Relaxed structures: F-43m SiGe(110) on I4/mmm Ba2ZrO4(001)

5 cells of SiGe(110) on 6 of Ba2ZrO4(001), with [1-11] along [2-10]; the film is strained by +1.4% and −4.4% in the plane and +0.4% along its normal. The learned potential PET-MAD placed the film on the substrate, for up to three pairs of terminations. DFT then relaxed up to 6 Å on each side of the interface, with the rest of the substrate held and the rest of the film rigid, and the same atoms of each slab alone.

The interface (Ba36Ge60H10O72Si60Zr18), relaxed in r2SCAN+rVV10:
256
Lattice="4.1816 8.3632 0 -8.3632 8.3632 0 0 0 57.6" pbc="T T F"
O -0.012 4.186 7.095
O -4.193 8.367 7.095
O -0.012 8.367 7.095
O 4.17 8.367 7.095
O -4.193 12.549 7.095
O -0.012 12.549 7.095
Ba -2.087 2.093 7.213
Ba -6.269 6.275 7.213
Ba -2.087 6.275 7.213
Ba 2.094 6.275 7.213
Ba -6.269 10.457 7.213
Ba -2.087 10.457 7.213
Zr -0.003 0.002 9.159
O -0.007 2.093 9.165
Zr -4.185 4.184 9.159
O -2.096 4.179 9.162
Zr -0.003 4.184 9.159
O 2.086 4.179 9.162
O -4.188 6.275 9.165
O -0.007 6.275 9.165
O -6.277 8.36 9.162
Zr -4.185 8.366 9.159
O -2.095 8.36 9.162
Zr -0.003 8.366 9.159
O 2.086 8.36 9.162
O -4.188 10.457 9.165
O -0.007 10.457 9.165
Zr -4.185 12.547 9.159
O -2.095 12.542 9.162
O -4.188 14.638 9.165
Ba -2.094 6.273 11.168
Ba 2.088 6.273 11.168
Ba -6.276 10.454 11.168
Ba -2.094 10.454 11.168
Ba 2.088 10.454 11.168
Ba -2.094 14.636 11.168
O -0.005 0.008 11.309
O -4.187 4.19 11.309
O -0.005 4.19 11.309
O -4.187 8.371 11.309
O -0.006 8.371 11.309
O -4.187 12.553 11.309
O -2.091 2.091 13.772
O -6.272 6.272 13.772
O -2.091 6.272 13.772
O 2.091 6.272 13.772
O -6.272 10.454 13.772
O -2.091 10.454 13.772
Ba 0 0 13.908
Ba -4.182 4.182 13.908
Ba 0 4.182 13.908
Ba -4.182 8.363 13.908
Ba 0 8.363 13.908
Ba -4.182 12.545 13.908
Zr -2.091 2.091 15.891
O 0 2.091 15.891
O -2.091 4.182 15.891
O 2.091 4.182 15.891
Zr -6.272 6.272 15.891
O -4.182 6.272 15.891
Zr -2.091 6.272 15.891
O 0 6.272 15.891
Zr 2.091 6.272 15.891
O -6.272 8.363 15.891
O -2.091 8.363 15.891
O 2.091 8.363 15.891
Zr -6.272 10.454 15.891
O -4.182 10.454 15.891
Zr -2.091 10.454 15.891
O 0 10.454 15.891
O -2.091 12.545 15.891
O -4.182 14.636 15.891
Ba 0 0 17.873
Ba -4.182 4.182 17.873
Ba 0 4.182 17.873
Ba -4.182 8.363 17.873
Ba 0 8.363 17.873
Ba -4.182 12.545 17.873
O -2.091 2.091 18.009
O -6.272 6.272 18.009
O -2.091 6.272 18.009
O 2.091 6.272 18.009
O -6.272 10.454 18.009
O -2.091 10.454 18.009
O -0.195 4.134 20.438
O 4.137 8.337 20.446
O -3.982 12.597 20.446
O -4.048 8.207 20.494
Ba -2.015 2.069 20.622
Ba -2.077 6.299 20.643
Ba 2.135 6.306 20.644
O -0.078 8.541 20.578
Ba -6.288 10.406 20.638
Ba -2.148 10.403 20.622
O -0.042 12.48 20.567
Ba -2.144 14.665 20.622
O -0.034 6.304 22.424
O -4.136 10.427 22.409
O -6.271 12.538 22.373
O -6.272 8.318 22.46
Zr -0.026 12.511 22.527
O 0.022 2.102 22.597
Zr 0.033 4.211 22.568
Zr 0.011 8.37 22.639
Zr 4.16 8.353 22.631
O 2.078 8.453 22.567
Zr -4.178 12.529 22.589
O -4.213 14.617 22.62
Zr -4.17 8.353 22.658
O -2.143 4.148 22.773
O -2.07 8.354 22.837
O -4.155 6.198 22.867
O -2.054 12.564 22.871
O -0.046 10.484 23.016
O 0.115 4.328 24.58
O -8.261 8.319 24.633
O -4.421 8.634 24.635
O -4.387 12.314 24.575
Ba -1.991 2.145 24.673
Ba -1.915 6.124 24.727
Ba -6.269 6.536 24.669
Ba -6.397 10.471 24.682
O 0.265 7.896 24.776
Ba -2.438 10.492 24.816
Ba 2.268 6.044 24.936
O -3.753 4.117 25.878
Ge 0.118 8.502 26.529
Si -4.127 4.597 27.393
Ge -0.67 1.839 27.616
Ge -2.32 13.456 27.587
Ge -5.693 11.907 27.664
Ge -3.18 6.792 27.765
Si 2.012 8.399 28.134
Si -0.827 7.021 28.194
Si -3.448 11.58 28.343
Si -6.861 9.986 28.388
Si -0.097 9.114 29.431
Ge 0.602 11.653 29.416
Si -1.216 3.007 29.633
Ge 3.072 6.77 29.625
Si -2.946 14.595 29.624
Ge -0.207 5.163 29.665
Ge -2.49 9.898 29.67
Si 2.098 4.61 29.753
Si -3.731 7.87 29.755
Ge -6.033 8.321 29.784
Si -4.162 4.476 31.525
Ge -0.645 1.733 31.612
Si -3.253 11.24 31.602
Ge -2.296 13.4 31.614
Si -0.79 6.24 31.698
Ge -3.123 6.616 31.677
Si 2.574 7.922 31.668
Ge 0.257 8.339 31.671
Si -6.694 9.609 31.696
Ge -5.598 11.699 31.654
Si -1.214 2.88 33.611
Si 2.131 4.553 33.611
Ge -0.186 5.003 33.611
Ge 3.159 6.676 33.611
Si -3.723 7.898 33.611
Ge -6.04 8.349 33.611
Si -0.378 9.571 33.611
Ge -2.695 10.021 33.611
Ge 0.65 11.694 33.611
Si -2.887 14.589 33.611
Ge -0.604 1.658 35.575
Si -4.141 4.553 35.575
Si -0.796 6.225 35.575
Ge -3.113 6.676 35.575
Si 2.55 7.898 35.575
Ge 0.232 8.349 35.575
Si -6.65 9.571 35.575
Si -3.305 11.243 35.575
Ge -5.622 11.694 35.575
Ge -2.277 13.367 35.575
Si -1.214 2.88 37.539
Si 2.131 4.553 37.539
Ge -0.186 5.003 37.538
Ge 3.159 6.676 37.538
Si -3.723 7.898 37.539
Ge -6.04 8.349 37.538
Si -0.378 9.571 37.539
Ge -2.695 10.021 37.538
Ge 0.65 11.694 37.538
Si -2.887 14.589 37.539
Ge -0.604 1.658 39.503
Si -4.141 4.553 39.503
Si -0.796 6.225 39.503
Ge -3.113 6.676 39.503
Si 2.55 7.898 39.503
Ge 0.232 8.349 39.503
Si -6.65 9.571 39.503
Si -3.305 11.243 39.503
Ge -5.622 11.694 39.503
Ge -2.277 13.367 39.503
Si -1.214 2.88 41.467
Si 2.131 4.553 41.467
Ge -0.186 5.003 41.467
Ge 3.159 6.676 41.467
Si -3.723 7.898 41.467
Ge -6.04 8.349 41.467
Si -0.378 9.571 41.467
Ge -2.695 10.021 41.467
Ge 0.65 11.694 41.467
Si -2.887 14.589 41.467
Ge -0.604 1.658 43.431
Si -4.141 4.553 43.431
Si -0.796 6.225 43.431
Ge -3.113 6.676 43.431
Si 2.55 7.898 43.431
Ge 0.232 8.349 43.431
Si -6.65 9.571 43.431
Si -3.305 11.243 43.431
Ge -5.622 11.694 43.431
Ge -2.277 13.367 43.431
Si -1.214 2.884 45.392
Si 2.131 4.556 45.392
Ge -0.184 5.006 45.392
Ge 3.161 6.679 45.392
Si -3.723 7.902 45.392
Ge -6.038 8.351 45.392
Si -0.378 9.574 45.392
Ge -2.693 10.024 45.392
Ge 0.652 11.697 45.392
Si -2.887 14.592 45.392
Ge -0.601 1.666 47.352
Si -4.141 4.563 47.351
Si -0.796 6.236 47.351
Ge -3.11 6.684 47.352
Si 2.549 7.908 47.351
Ge 0.235 8.356 47.352
Si -6.651 9.581 47.351
Si -3.305 11.254 47.351
Ge -5.619 11.702 47.352
Ge -2.274 13.374 47.352
Si -1.219 2.901 49.292
Si 2.126 4.574 49.292
Ge -0.176 4.996 49.279
Ge 3.169 6.669 49.279
Si -3.728 7.919 49.292
Ge -6.03 8.341 49.279
Si -0.383 9.592 49.292
Ge -2.685 10.014 49.279
Ge 0.66 11.687 49.279
Si -2.892 14.61 49.292
H -0.826 2.121 50.504
H -3.919 4.121 50.53
H -0.574 5.794 50.53
H -3.335 7.139 50.504
H 2.772 7.467 50.53
H 0.011 8.812 50.504
H -6.428 9.139 50.53
H -3.083 10.812 50.53
H -5.844 12.157 50.504
H -2.498 13.83 50.504

The strained slab of F-43m SiGe(110) alone (Ge60H10Si60), relaxed in r2SCAN+rVV10:
130
Lattice="4.1816 8.3632 0 -8.3632 8.3632 0 0 0 38.4" pbc="T T F"
Ge -0.721 1.861 7.621
Ge -3.23 6.879 7.62
Ge 0.115 8.552 7.62
Ge -5.739 11.897 7.621
Ge -2.394 13.57 7.621
Si -4.372 4.995 8.488
Si -1.027 6.668 8.488
Si 2.319 8.34 8.488
Si -6.881 10.013 8.488
Si -3.536 11.685 8.488
Si -1.193 2.815 9.831
Si 2.153 4.488 9.831
Si -3.701 7.833 9.831
Si -0.356 9.506 9.831
Si -2.865 14.524 9.831
Ge -0.196 4.983 9.927
Ge 3.149 6.656 9.928
Ge -6.05 8.328 9.928
Ge -2.705 10.001 9.927
Ge 0.64 11.674 9.928
Ge -0.627 1.663 11.867
Si -4.149 4.542 11.902
Si -0.804 6.214 11.902
Ge -3.136 6.681 11.867
Si 2.542 7.887 11.902
Ge 0.209 8.354 11.867
Si -6.658 9.559 11.902
Si -3.313 11.232 11.902
Ge -5.645 11.699 11.867
Ge -2.3 13.372 11.867
Si -1.225 2.863 13.856
Si 2.121 4.535 13.856
Ge -0.197 4.986 13.856
Ge 3.148 6.659 13.856
Si -3.734 7.881 13.856
Ge -6.051 8.331 13.856
Si -0.388 9.553 13.856
Ge -2.706 10.004 13.856
Ge 0.64 11.677 13.856
Si -2.897 14.571 13.856
Ge -0.615 1.641 15.82
Si -4.152 4.535 15.82
Si -0.807 6.208 15.82
Ge -3.124 6.659 15.82
Si 2.539 7.881 15.82
Ge 0.221 8.331 15.82
Si -6.661 9.553 15.82
Si -3.316 11.226 15.82
Ge -5.633 11.677 15.82
Ge -2.288 13.349 15.82
Si -1.225 2.863 17.784
Si 2.121 4.535 17.784
Ge -0.197 4.986 17.784
Ge 3.148 6.659 17.784
Si -3.734 7.881 17.784
Ge -6.051 8.331 17.784
Si -0.388 9.553 17.784
Ge -2.706 10.004 17.784
Ge 0.64 11.677 17.784
Si -2.897 14.571 17.784
Ge -0.615 1.641 19.748
Si -4.152 4.535 19.748
Si -0.807 6.208 19.748
Ge -3.124 6.659 19.748
Si 2.539 7.881 19.748
Ge 0.221 8.331 19.748
Si -6.661 9.553 19.748
Si -3.316 11.226 19.748
Ge -5.633 11.677 19.748
Ge -2.288 13.349 19.748
Si -1.225 2.863 21.712
Si 2.121 4.535 21.712
Ge -0.197 4.986 21.712
Ge 3.148 6.659 21.712
Si -3.734 7.881 21.712
Ge -6.051 8.331 21.712
Si -0.388 9.553 21.712
Ge -2.706 10.004 21.712
Ge 0.64 11.677 21.712
Si -2.897 14.571 21.712
Ge -0.615 1.641 23.676
Si -4.152 4.535 23.676
Si -0.807 6.208 23.676
Ge -3.124 6.659 23.676
Si 2.539 7.881 23.676
Ge 0.221 8.331 23.676
Si -6.661 9.553 23.676
Si -3.316 11.226 23.676
Ge -5.633 11.677 23.676
Ge -2.288 13.349 23.676
Si -1.225 2.867 25.637
Si 2.12 4.539 25.637
Ge -0.195 4.989 25.637
Ge 3.15 6.661 25.637
Si -3.734 7.884 25.637
Ge -6.049 8.334 25.637
Si -0.389 9.557 25.637
Ge -2.704 10.007 25.637
Ge 0.642 11.679 25.637
Si -2.898 14.575 25.637
Ge -0.612 1.648 27.597
Si -4.152 4.546 27.597
Si -0.807 6.218 27.597
Ge -3.121 6.666 27.597
Si 2.538 7.891 27.597
Ge 0.224 8.339 27.597
Si -6.661 9.564 27.597
Si -3.316 11.236 27.597
Ge -5.63 11.684 27.597
Ge -2.285 13.357 27.597
Si -1.23 2.884 29.538
Si 2.115 4.556 29.538
Ge -0.187 4.979 29.524
Ge 3.158 6.651 29.524
Si -3.739 7.902 29.538
Ge -6.041 8.324 29.524
Si -0.394 9.574 29.538
Ge -2.696 9.997 29.524
Ge 0.649 11.669 29.524
Si -2.903 14.592 29.538
H -0.837 2.104 30.749
H -3.345 7.122 30.749
H 0 8.794 30.749
H -5.854 12.14 30.749
H -2.509 13.812 30.749
H -3.93 4.104 30.776
H -0.585 5.777 30.776
H 2.761 7.449 30.776
H -6.439 9.122 30.776
H -3.094 10.795 30.776
